Relaxed crystal structures

Al2MoBO6 (Pnma), relaxed in r2SCAN+U:
{"group": "Pbnm", "cell": {"a": 4.44, "b": 10.147, "c": 8.15}, "sites": [["Al", "8d", 1.0068, 0.6242, 0.435], ["Mo", "4c", 0.9959, 0.9022, 0.25], ["B", "4c", 0.4365, 0.7122, 0.25], ["O", "4c", 0.7647, 0.7095, 0.25], ["O", "4c", 0.2704, 0.5854, 0.25], ["O", "8d", 0.3007, 0.776, 0.0985], ["O", "8d", 0.7181, 0.9757, 0.0784]]}

AlMo(BO3)2 (Pnn2), relaxed in r2SCAN+U:
{"group": "Pnn2", "cell": {"a": 4.436, "b": 5.258, "c": 8.241}, "sites": [["Mo", "2b", 0, 0.5, 0.813], ["Al", "2b", 0, 0.5, 0.1801], ["B", "4c", 0.5255, 0.2587, -0.0035], ["O", "4c", 0.2274, 0.3268, 0.0089], ["O", "4c", 0.6941, 0.2416, 0.1371], ["O", "4c", 0.6526, 0.213, 0.8448]]}

AlMo(BO3)2 (R32), relaxed in r2SCAN+U:
{"group": "R32", "cell": {"a": 4.614, "c": 29.38}, "sites": [["Mo", "6c", 0, 0, 0.3792], ["Al", "6c", 0, 0, 0.1285], ["B", "3a", 0, 0, 0], ["B", "3b", 0, 0, 0.5], ["B", "6c", 0, 0, 0.2425], ["O", "9d", 0.7039, 0, 0], ["O", "9e", 0.699, 0, 0.5], ["O", "18f", 0.3112, 0.0284, 0.2434]]}
